Relaxed structures from a DFT study of F on Te's site at the coherent twin boundary on (111) in CdTe (F-43m)

They can include metastable forms and reference structures, such as a clean host or a free molecule. Learned potentials proposed many of the starting structures, and made any amorphous part.

A guest at one site (Cd120FTe119, charge +1), relaxed in r2SCAN:
240
Lattice="13.9106 -8.0313 0 0 16.0625 0 0 0 37.8799" pbc="T T T"
Cd 0.169 0.097 0.237
F 0.6 0.347 2.596
Te 11.675 -4.155 2.829
Te 9.273 -0.087 2.829
Te 4.633 0.048 2.787
Te 13.886 -0.008 2.822
Te 11.578 3.931 2.807
Te 2.359 3.988 2.787
Te 6.99 4.036 2.833
Te 4.561 8.074 2.829
Te 9.193 8.061 2.807
Te 6.936 12.029 2.822
Te 2.24 12.188 2.829
Cd 2.215 -1.119 3.621
Cd 0.139 2.479 3.622
Cd 9.271 -5.322 3.804
Cd 6.911 -1.366 3.778
Cd 11.614 -1.436 3.772
Cd 9.25 2.578 3.782
Cd 4.687 2.706 3.785
Cd 2.272 6.668 3.779
Cd 6.857 6.721 3.782
Cd 0.027 10.69 3.804
Cd 4.563 10.776 3.772
Cd 10.989 6.345 4.01
Te 13.891 -5.466 6.472
Te 2.212 14.763 6.472
Te 11.558 -1.388 6.602
Te 6.901 -1.346 6.605
Te 13.877 2.636 6.622
Te 4.609 2.662 6.612
Te 9.248 2.652 6.615
Te 2.284 6.65 6.605
Te 6.92 6.684 6.615
Te 4.576 10.704 6.602
Te 9.221 10.701 6.622
Te 11.554 6.671 6.687
Cd 13.878 -2.771 7.492
Cd 4.539 13.404 7.492
Cd 11.55 -6.664 7.56
Cd 9.218 -2.683 7.577
Cd 2.291 1.323 7.579
Cd 6.922 1.326 7.578
Cd 11.555 1.29 7.575
Cd 4.609 5.333 7.579
Cd 9.205 5.315 7.619
Cd 2.285 9.325 7.577
Cd 6.894 9.362 7.575
Cd 0.004 13.335 7.561
Te 13.878 -2.723 10.344
Te 4.581 13.38 10.344
Te 9.234 -2.69 10.408
Te 2.29 1.322 10.402
Te 6.926 1.32 10.411
Te 11.565 1.312 10.407
Te 4.606 5.338 10.411
Te 9.234 5.331 10.438
Te 13.887 5.34 10.391
Te 2.287 9.342 10.408
Te 6.919 9.36 10.407
Te 11.568 9.357 10.391
Cd 6.899 -1.364 11.346
Cd 11.576 -1.374 11.343
Cd 2.268 6.656 11.346
Cd 4.597 10.712 11.343
Cd 13.883 -5.371 11.368
Cd 9.247 2.643 11.377
Cd 4.611 2.662 11.365
Cd 13.883 2.66 11.356
Cd 6.913 6.687 11.377
Cd 11.566 6.678 11.352
Cd 9.245 10.693 11.356
Cd 2.29 14.709 11.368
Te 13.89 -5.366 14.194
Te 6.926 -1.357 14.18
Te 11.575 -1.357 14.178
Te 4.613 2.664 14.196
Te 9.252 2.66 14.205
Te 13.888 2.667 14.188
Te 2.288 6.677 14.18
Te 6.93 6.682 14.205
Te 11.572 6.681 14.185
Te 4.612 10.702 14.178
Te 9.253 10.694 14.188
Te 2.297 14.712 14.194
Cd 11.569 -4.028 15.147
Cd 9.251 -0.025 15.136
Cd 13.886 -0.011 15.143
Cd 11.572 4.005 15.147
Cd 4.604 8.024 15.135
Cd 9.255 8.02 15.147
Cd 13.888 8.019 15.147
Cd 2.297 12.033 15.147
Cd 6.933 12.031 15.143
Cd 4.618 -0.013 15.15
Cd 2.298 4.006 15.15
Cd 6.931 4.002 15.152
Te 11.579 -4.023 17.982
Te 4.625 -0.008 17.985
Te 9.26 -0.012 17.974
Te 13.897 -0.007 17.979
Te 2.306 4.009 17.985
Te 6.942 4.008 17.987
Te 11.58 4.009 17.983
Te 4.62 8.025 17.974
Te 9.262 8.024 17.983
Te 13.898 8.024 17.982
Te 2.305 12.039 17.982
Te 6.943 12.038 17.979
Cd 9.26 -2.685 18.935
Cd 13.897 -2.683 18.932
Cd 2.306 1.331 18.934
Cd 6.946 1.329 18.935
Cd 11.577 1.329 18.93
Cd 9.262 5.347 18.933
Cd 13.899 5.347 18.934
Cd 4.624 5.351 18.935
Cd 2.305 9.362 18.935
Cd 6.94 9.361 18.929
Cd 11.58 9.363 18.934
Cd 4.625 13.376 18.933
Te 9.27 -2.678 21.775
Te 13.907 -2.679 21.772
Te 2.315 1.336 21.773
Te 6.954 1.335 21.775
Te 11.588 1.335 21.77
Te 4.633 5.355 21.775
Te 9.271 5.353 21.773
Te 13.907 5.353 21.773
Te 2.316 9.368 21.775
Te 6.95 9.368 21.77
Te 11.589 9.368 21.773
Te 4.633 13.384 21.773
Cd 13.908 -5.355 22.721
Cd 6.951 -1.342 22.723
Cd 11.591 -1.34 22.722
Cd 4.634 2.676 22.717
Cd 9.273 2.676 22.721
Cd 13.907 2.675 22.717
Cd 2.314 6.691 22.723
Cd 6.954 6.692 22.721
Cd 11.59 6.691 22.72
Cd 4.635 10.708 22.723
Cd 9.27 10.706 22.717
Cd 2.316 14.722 22.721
Te 9.282 -5.352 25.561
Te 2.324 -1.335 25.565
Te 6.959 -1.339 25.567
Te 11.603 -1.335 25.566
Te 0.006 2.68 25.565
Te 4.64 2.679 25.561
Te 9.283 2.683 25.564
Te 2.32 6.696 25.566
Te 6.965 6.698 25.564
Te 11.6 6.697 25.564
Te 0.007 10.714 25.561
Te 4.645 10.716 25.566
Cd 6.969 -4.016 26.52
Cd 11.599 -4.013 26.513
Cd 0.007 0.004 26.512
Cd 4.642 0.003 26.513
Cd 9.28 0.003 26.5
Cd 2.324 4.019 26.513
Cd 6.959 4.018 26.505
Cd 11.602 4.022 26.514
Cd 0.006 8.043 26.52
Cd 4.642 8.035 26.501
Cd 9.285 8.037 26.514
Cd 2.324 12.051 26.513
Te 6.992 -4.019 29.374
Te 11.61 -4.005 29.367
Te 0.018 0.01 29.367
Te 4.65 0.004 29.367
Te 9.288 0.007 29.351
Te 2.329 4.024 29.367
Te 6.962 4.02 29.357
Te 11.612 4.033 29.368
Te 4.651 8.04 29.352
Te 9.299 8.04 29.368
Te 0.015 8.065 29.374
Te 2.337 12.057 29.367
Cd 9.311 -5.355 30.338
Cd 2.331 -1.331 30.311
Cd 6.974 -1.335 30.292
Cd 11.611 -1.323 30.291
Cd 0.013 2.684 30.311
Cd 4.646 2.682 30.307
Cd 9.289 2.686 30.28
Cd 2.331 6.707 30.292
Cd 6.972 6.701 30.28
Cd 11.616 6.706 30.319
Cd 0.018 10.741 30.337
Cd 4.66 10.716 30.291
Te 6.986 -1.334 33.141
Te 11.616 -1.316 33.14
Te 9.299 2.688 33.127
Te 2.337 6.717 33.141
Te 6.977 6.709 33.127
Te 4.668 10.718 33.14
Te 9.343 -5.366 33.195
Te 2.34 -1.329 33.166
Te 0.019 2.691 33.166
Te 4.648 2.684 33.159
Te 11.622 6.71 33.177
Te 0.024 10.775 33.195
Cd 4.669 -2.67 34.077
Cd 9.307 -2.671 34.075
Cd 2.326 1.343 34.095
Cd 6.984 1.349 34.058
Cd 11.62 1.36 34.073
Cd 0.022 5.379 34.077
Cd 4.66 5.374 34.058
Cd 9.288 5.362 34.055
Cd 2.341 9.395 34.074
Cd 6.988 9.383 34.073
Cd 11.661 -6.704 34.182
Cd 0.025 13.451 34.182
Te 4.659 -2.671 36.924
Te 9.307 -2.667 36.926
Te 7.016 1.357 36.908
Te 11.627 1.368 36.924
Te 0.016 5.371 36.925
Te 4.683 5.397 36.908
Te 9.281 5.358 36.906
Te 2.344 9.394 36.926
Te 6.998 9.385 36.924
Te 2.386 1.377 36.964
Te 11.71 -6.726 37.068
Te 0.03 13.504 37.068
Cd 4.716 0.011 37.828
Cd 2.367 4.079 37.827
Cd 11.604 4.052 37.827
Cd 9.311 8.024 37.827
Cd 6.984 -3.999 37.858
Cd 11.609 -4.002 37.869
Cd 9.32 0.012 37.868
Cd 6.965 4.021 37.871
Cd 0.029 8.048 37.858
Cd 4.67 8.066 37.868
Cd 2.339 12.055 37.869

A guest at one site (Cd120FTe119, charge +1), relaxed in r2SCAN:
240
Lattice="13.9106 -8.0313 0 0 16.0625 0 0 0 37.8799" pbc="T T T"
Cd 0.197 -0.113 0.155
F 0.647 -0.373 2.305
Te 6.942 -4.007 2.815
Te 11.532 -3.996 2.803
Te 4.62 0.03 2.787
Te 9.233 -0.005 2.813
Te 13.894 -0.014 2.824
Te 2.376 4.038 2.792
Te 6.959 4.038 2.824
Te 11.602 3.956 2.792
Te 4.621 8.07 2.813
Te 9.227 8.074 2.803
Te 2.284 12.047 2.788
Cd 2.237 -1.291 3.531
Cd 9.229 -5.328 3.835
Cd 6.91 -1.337 3.777
Cd 11.548 -1.303 3.782
Cd 4.675 2.672 3.805
Cd 9.25 2.654 3.773
Cd 2.327 6.725 3.773
Cd 6.903 6.714 3.782
Cd 0.024 10.679 3.805
Cd 4.614 10.748 3.777
Cd 0.004 3.277 3.982
Cd 11.075 6.391 3.982
Te 2.228 -1.286 6.416
Te 9.212 -5.318 6.644
Te 6.91 -1.313 6.605
Te 11.564 -1.332 6.616
Te 4.626 2.702 6.623
Te 9.259 2.699 6.608
Te 13.884 2.675 6.623
Te 2.293 6.696 6.608
Te 6.936 6.715 6.616
Te 4.593 10.736 6.606
Te 13.888 -5.354 6.677
Te 11.581 6.713 6.677
Cd 4.538 -2.619 7.485
Cd 11.508 -6.643 7.592
Cd 9.228 -2.63 7.591
Cd 13.885 -2.641 7.615
Cd 2.342 1.312 7.559
Cd 11.559 1.344 7.585
Cd 6.944 1.358 7.577
Cd 4.616 5.382 7.586
Cd 9.23 5.359 7.616
Cd 2.297 9.371 7.576
Cd 6.892 9.387 7.591
Cd 0.036 13.38 7.559
Te 4.592 -2.65 10.339
Te 11.571 -6.68 10.417
Te 9.245 -2.66 10.42
Te 13.888 -2.658 10.436
Te 2.299 1.342 10.39
Te 6.936 1.352 10.409
Te 11.57 1.353 10.416
Te 4.614 5.367 10.417
Te 9.246 5.366 10.436
Te 13.899 5.371 10.39
Te 2.298 9.381 10.409
Te 6.927 9.387 10.42
Cd 6.906 -1.332 11.346
Cd 4.607 10.749 11.346
Cd 9.249 -5.339 11.371
Cd 13.899 -5.344 11.364
Cd 2.302 -1.328 11.372
Cd 11.561 -1.32 11.382
Cd 4.615 2.685 11.36
Cd 9.251 2.682 11.381
Cd 13.893 2.693 11.36
Cd 2.304 6.712 11.381
Cd 6.924 6.712 11.382
Cd 11.579 6.699 11.364
Te 9.26 -5.345 14.2
Te 13.9 -5.347 14.194
Te 2.305 -1.33 14.197
Te 6.932 -1.333 14.18
Te 11.576 -1.329 14.208
Te 4.62 2.684 14.192
Te 9.257 2.684 14.208
Te 13.897 2.69 14.191
Te 2.305 6.705 14.207
Te 6.939 6.704 14.208
Te 11.582 6.699 14.194
Te 4.622 10.727 14.18
Cd 6.939 -4.005 15.148
Cd 9.248 0.003 15.149
Cd 4.623 8.054 15.148
Cd 13.898 -8.023 15.15
Cd 11.581 -4.01 15.151
Cd 4.625 0.009 15.15
Cd 13.895 0.015 15.153
Cd 2.306 4.025 15.152
Cd 6.936 4.023 15.153
Cd 11.579 4.023 15.152
Cd 9.264 8.039 15.15
Cd 2.305 12.054 15.15
Te 13.905 -8.027 17.983
Te 6.949 -4.011 17.981
Te 11.587 -4.013 17.984
Te 4.631 0.004 17.984
Te 9.263 0.002 17.983
Te 13.904 0.007 17.986
Te 2.313 4.02 17.985
Te 6.947 4.019 17.987
Te 11.586 4.019 17.985
Te 4.63 8.04 17.983
Te 9.269 8.035 17.984
Te 2.312 12.051 17.984
Cd 11.587 -6.69 18.934
Cd 4.631 -2.673 18.933
Cd 9.268 -2.675 18.933
Cd 13.905 -2.672 18.933
Cd 2.313 1.342 18.933
Cd 6.948 1.342 18.938
Cd 11.582 1.34 18.933
Cd 4.631 5.362 18.933
Cd 9.267 5.357 18.933
Cd 13.905 5.358 18.934
Cd 2.312 9.375 18.938
Cd 6.951 9.374 18.933
Te 11.594 -6.694 21.771
Te 4.638 -2.678 21.77
Te 9.276 -2.679 21.771
Te 2.32 1.338 21.771
Te 6.957 1.336 21.775
Te 11.593 1.336 21.771
Te 0.002 5.353 21.77
Te 4.64 5.355 21.771
Te 9.276 5.353 21.77
Te 2.322 9.37 21.775
Te 6.958 9.369 21.771
Te 0.002 13.385 21.771
Cd 9.276 -5.356 22.716
Cd 2.321 -1.34 22.717
Cd 6.957 -1.343 22.719
Cd 11.595 -1.341 22.717
Cd 0.002 2.676 22.716
Cd 4.639 2.677 22.715
Cd 9.277 2.676 22.717
Cd 2.321 6.691 22.717
Cd 6.959 6.692 22.717
Cd 11.594 6.691 22.716
Cd 0.001 10.707 22.715
Cd 4.641 10.709 22.719
Te 9.287 -5.362 25.558
Te 6.965 -1.351 25.561
Te 2.328 -1.344 25.558
Te 11.604 -1.348 25.558
Te 0.009 2.67 25.558
Te 4.646 2.67 25.556
Te 9.286 2.673 25.558
Te 2.328 6.684 25.558
Te 6.969 6.687 25.558
Te 11.603 6.688 25.558
Te 0.011 10.704 25.556
Te 4.652 10.706 25.561
Cd 6.974 -4.027 26.517
Cd 11.603 -4.025 26.508
Cd 0.01 -0.006 26.505
Cd 4.648 -0.008 26.502
Cd 9.284 -0.007 26.496
Cd 2.328 4.006 26.504
Cd 6.964 4.008 26.5
Cd 11.605 4.012 26.504
Cd 0.011 8.027 26.5
Cd 4.648 8.025 26.496
Cd 9.287 8.026 26.508
Cd 2.331 12.041 26.502
Te 9.292 -0.011 29.346
Te 4.655 8.021 29.346
Te 6.997 -4.04 29.369
Te 11.613 -4.029 29.36
Te 0.02 -0.012 29.357
Te 4.658 -0.016 29.353
Te 2.331 3.997 29.355
Te 6.968 4.002 29.351
Te 11.614 4.013 29.355
Te 0.018 8.027 29.351
Te 9.295 8.02 29.36
Te 2.342 12.036 29.353
Cd 9.314 -5.378 30.334
Cd 2.339 -1.35 30.292
Cd 6.978 -1.356 30.285
Cd 11.611 -1.347 30.281
Cd 0.015 2.66 30.304
Cd 4.651 2.661 30.293
Cd 9.294 2.668 30.275
Cd 2.336 6.679 30.275
Cd 6.972 6.68 30.281
Cd 11.614 6.688 30.304
Cd 0.021 10.704 30.293
Cd 4.663 10.697 30.284
Te 2.346 -1.355 33.142
Te 6.988 -1.362 33.132
Te 11.614 -1.352 33.128
Te 4.654 2.653 33.143
Te 9.304 2.663 33.122
Te 2.345 6.674 33.122
Te 6.977 6.68 33.129
Te 0.029 10.705 33.142
Te 4.674 10.692 33.132
Te 9.351 -5.399 33.189
Te 0.022 2.657 33.157
Te 11.621 6.683 33.158
Cd 6.987 1.321 34.046
Cd 2.349 9.351 34.047
Cd 4.668 -2.695 34.069
Cd 9.304 -2.703 34.066
Cd 2.336 1.315 34.089
Cd 11.621 1.325 34.058
Cd 0.024 5.345 34.053
Cd 4.663 5.336 34.058
Cd 9.293 5.337 34.054
Cd 6.993 9.356 34.066
Cd 0.029 13.382 34.088
Cd 11.668 -6.736 34.189
Te 4.66 -2.691 36.917
Te 9.311 -2.711 36.918
Te 2.367 1.326 36.948
Te 7.015 1.326 36.895
Te 11.621 1.322 36.91
Te 4.665 5.338 36.91
Te 9.278 5.341 36.907
Te 0.014 5.357 36.907
Te 2.359 9.324 36.895
Te 7.003 9.355 36.918
Te 0.035 13.35 36.947
Te 11.754 -6.786 37.068
Cd 11.634 -4.057 37.816
Cd 6.977 -4.028 37.847
Cd 4.709 -0.002 37.828
Cd 9.315 -0.03 37.848
Cd 2.328 4.02 37.806
Cd 11.593 4.006 37.806
Cd 4.684 8.011 37.848
Cd 9.33 8.016 37.815
Cd 2.357 11.986 37.828
Cd 6.969 3.989 37.859
Cd 0.03 8.033 37.859

A guest at one site (Cd120FTe119, charge +1), relaxed in r2SCAN:
240
Lattice="13.9106 -8.0313 0 0 16.0625 0 0 0 37.8799" pbc="T T T"
Cd 4.655 -0.048 0.035
Cd 9.263 -0.006 -0.003
Cd 4.647 8.025 -0.003
Cd 9.256 7.983 0.035
Cd 0 8.055 0.003
Te 6.96 -4.016 2.833
Te 11.53 -3.999 2.798
Te 9.193 0.011 2.836
Te 2.38 4.032 2.798
Te 6.951 4.015 2.833
Te 11.627 3.989 2.82
Te 0 7.97 2.838
Te 4.718 8.042 2.836
Te 2.284 12.02 2.82
Te 4.435 -0.047 2.862
Te 9.475 7.984 2.862
F 0 15.286 3.348
Cd 6.84 -1.328 3.776
Cd 11.52 -1.304 3.778
Cd 4.669 2.624 3.802
Cd 9.278 2.695 3.786
Cd 11.846 6.622 3.824
Cd 2.391 6.727 3.778
Cd 7.07 6.703 3.776
Cd 0 10.636 3.784
Cd 4.633 10.727 3.786
Cd 9.242 10.655 3.802
Cd 2.064 14.653 3.824
Cd 0 3.289 3.996
Te 9.258 -5.335 6.624
Te 6.934 -1.322 6.608
Te 11.59 -1.336 6.611
Te 4.653 2.696 6.624
Te 9.285 2.686 6.616
Te 2.321 6.695 6.611
Te 6.977 6.71 6.608
Te 11.634 6.706 6.633
Te 0 10.715 6.618
Te 4.626 10.717 6.616
Te 2.277 14.738 6.632
Te 0 2.668 6.683
Cd 4.62 -2.666 7.563
Cd 9.258 -2.649 7.573
Cd 2.37 1.34 7.598
Cd 6.97 1.349 7.584
Cd 11.6 1.342 7.58
Cd 0 5.382 7.609
Cd 4.653 5.382 7.573
Cd 9.291 5.365 7.563
Cd 2.312 9.374 7.58
Cd 6.942 9.381 7.584
Cd 11.541 9.371 7.598
Cd 0 13.372 7.642
Te 11.592 -6.684 10.425
Te 4.631 -2.666 10.402
Te 9.268 -2.668 10.408
Te 2.319 1.347 10.425
Te 6.959 1.347 10.416
Te 11.591 1.343 10.415
Te 0 5.37 10.432
Te 4.643 5.363 10.408
Te 9.28 5.365 10.402
Te 2.32 9.375 10.415
Te 6.952 9.379 10.416
Te 0 13.382 10.46
Cd 9.268 -5.343 11.37
Cd 2.325 -1.332 11.382
Cd 6.949 -1.332 11.366
Cd 11.58 -1.329 11.374
Cd 0 2.69 11.376
Cd 4.643 2.688 11.37
Cd 9.277 2.691 11.367
Cd 2.331 6.703 11.374
Cd 6.962 6.699 11.366
Cd 11.586 6.699 11.382
Cd 0 10.695 11.386
Cd 4.634 10.722 11.367
Te 9.272 -5.348 14.2
Te 2.321 -1.332 14.211
Te 6.955 -1.333 14.197
Te 11.59 -1.335 14.204
Te 0 2.682 14.205
Te 4.639 2.684 14.2
Te 9.275 2.684 14.198
Te 2.321 6.697 14.204
Te 6.957 6.698 14.197
Te 11.59 6.699 14.211
Te 0.001 10.708 14.214
Te 4.637 10.715 14.198
Cd 9.272 0.007 15.149
Cd 4.64 8.038 15.149
Cd 6.954 -4.009 15.15
Cd 11.59 -4.012 15.153
Cd 0 0.005 15.155
Cd 4.641 0.008 15.154
Cd 2.321 4.02 15.153
Cd 6.958 4.023 15.151
Cd 11.591 4.019 15.154
Cd 0 8.03 15.157
Cd 9.27 8.039 15.154
Cd 2.32 12.051 15.154
Te 6.955 -4.012 17.985
Te 11.592 -4.014 17.987
Te 0 0.003 17.989
Te 4.639 0.004 17.988
Te 9.274 0.004 17.984
Te 2.32 4.017 17.987
Te 6.957 4.019 17.985
Te 11.593 4.018 17.989
Te 0.001 8.031 17.99
Te 4.638 8.035 17.984
Te 9.273 8.035 17.988
Te 2.319 12.049 17.989
Cd 11.592 -6.69 18.934
Cd 4.638 -2.674 18.932
Cd 9.274 -2.673 18.931
Cd 2.32 1.341 18.933
Cd 6.957 1.343 18.933
Cd 11.593 1.34 18.932
Cd 0.001 5.354 18.934
Cd 4.638 5.358 18.93
Cd 9.274 5.358 18.932
Cd 2.319 9.372 18.932
Cd 6.954 9.374 18.933
Cd 0.001 13.388 18.933
Te 11.592 -6.693 21.772
Te 4.637 -2.676 21.771
Te 9.273 -2.677 21.769
Te 2.32 1.338 21.772
Te 6.957 1.34 21.771
Te 11.593 1.338 21.771
Te 0 5.353 21.772
Te 4.638 5.354 21.769
Te 9.274 5.355 21.77
Te 2.318 9.37 21.771
Te 6.955 9.371 21.771
Te 0.001 13.386 21.772
Cd 9.273 -5.354 22.712
Cd 2.319 -1.339 22.713
Cd 6.956 -1.338 22.711
Cd 11.592 -1.339 22.71
Cd 0 2.676 22.712
Cd 4.638 2.678 22.712
Cd 9.276 2.678 22.711
Cd 2.32 6.692 22.71
Cd 6.956 6.693 22.711
Cd 11.593 6.692 22.713
Cd 0 10.709 22.713
Cd 4.636 10.709 22.711
Te 6.954 -1.34 25.553
Te 11.591 -1.342 25.553
Te 0 2.673 25.555
Te 4.638 2.674 25.555
Te 9.275 2.676 25.553
Te 2.32 6.689 25.552
Te 6.957 6.691 25.553
Te 11.593 6.689 25.556
Te 0 10.707 25.556
Te 4.636 10.707 25.553
Te 9.273 10.706 25.555
Te 2.318 14.72 25.556
Cd 11.592 -4.019 26.494
Cd 4.636 -0.003 26.496
Cd 9.273 -0.002 26.492
Cd 2.318 4.012 26.494
Cd 6.957 4.013 26.494
Cd 11.592 4.013 26.5
Cd 0 8.028 26.49
Cd 4.638 8.03 26.492
Cd 9.275 8.028 26.496
Cd 2.319 12.044 26.5
Cd 6.954 12.045 26.494
Cd 0 16.059 26.497
Te 11.594 -4.022 29.347
Te 4.635 -0.007 29.349
Te 9.272 -0.003 29.343
Te 2.318 4.009 29.347
Te 6.959 4.012 29.346
Te 0.001 8.022 29.341
Te 4.64 8.028 29.343
Te 9.276 8.025 29.349
Te 6.952 12.044 29.346
Te 0.001 16.055 29.35
Te 11.59 4.01 29.353
Te 2.321 12.041 29.353
Cd 6.957 -1.342 30.28
Cd 11.589 -1.342 30.273
Cd 0.001 2.669 30.28
Cd 4.64 2.673 30.271
Cd 9.272 2.669 30.29
Cd 2.323 6.689 30.273
Cd 6.955 6.689 30.28
Cd 11.594 6.687 30.286
Cd 0.001 10.698 30.273
Cd 4.64 10.701 30.29
Cd 9.271 10.705 30.271
Cd 2.318 14.718 30.287
Te 6.955 -1.343 33.129
Te 11.586 -1.344 33.121
Te 0 2.664 33.134
Te 4.652 2.68 33.122
Te 9.268 2.665 33.14
Te 2.326 6.687 33.121
Te 6.956 6.688 33.129
Te 11.596 6.685 33.14
Te 0 10.679 33.124
Te 4.643 10.696 33.14
Te 9.259 10.711 33.122
Te 2.315 14.716 33.14
Cd 2.343 1.343 34.038
Cd 0.001 5.353 34.027
Cd 11.568 9.375 34.038
Cd 0 13.347 34.043
Cd 9.272 -2.678 34.069
Cd 6.951 1.325 34.083
Cd 11.586 1.327 34.071
Cd 9.27 5.345 34.059
Cd 4.64 5.353 34.069
Cd 2.325 9.358 34.071
Cd 6.96 9.356 34.083
Cd 4.641 13.376 34.059
Te 9.269 -2.681 36.918
Te 6.935 1.319 36.934
Te 11.582 1.323 36.92
Te 2.371 1.362 36.912
Te 9.255 5.339 36.911
Te 0 5.389 36.882
Te 4.641 5.35 36.918
Te 2.328 9.354 36.92
Te 6.976 9.351 36.934
Te 11.54 9.393 36.912
Te 0 13.303 36.914
Te 4.656 13.37 36.911
Cd 0 16.043 37.244
Cd 11.619 -3.968 37.825
Cd 2.292 4.063 37.825
Cd 6.945 3.994 37.875
Cd 11.54 3.989 37.87
Cd 2.371 12.02 37.87
Cd 6.966 12.025 37.875
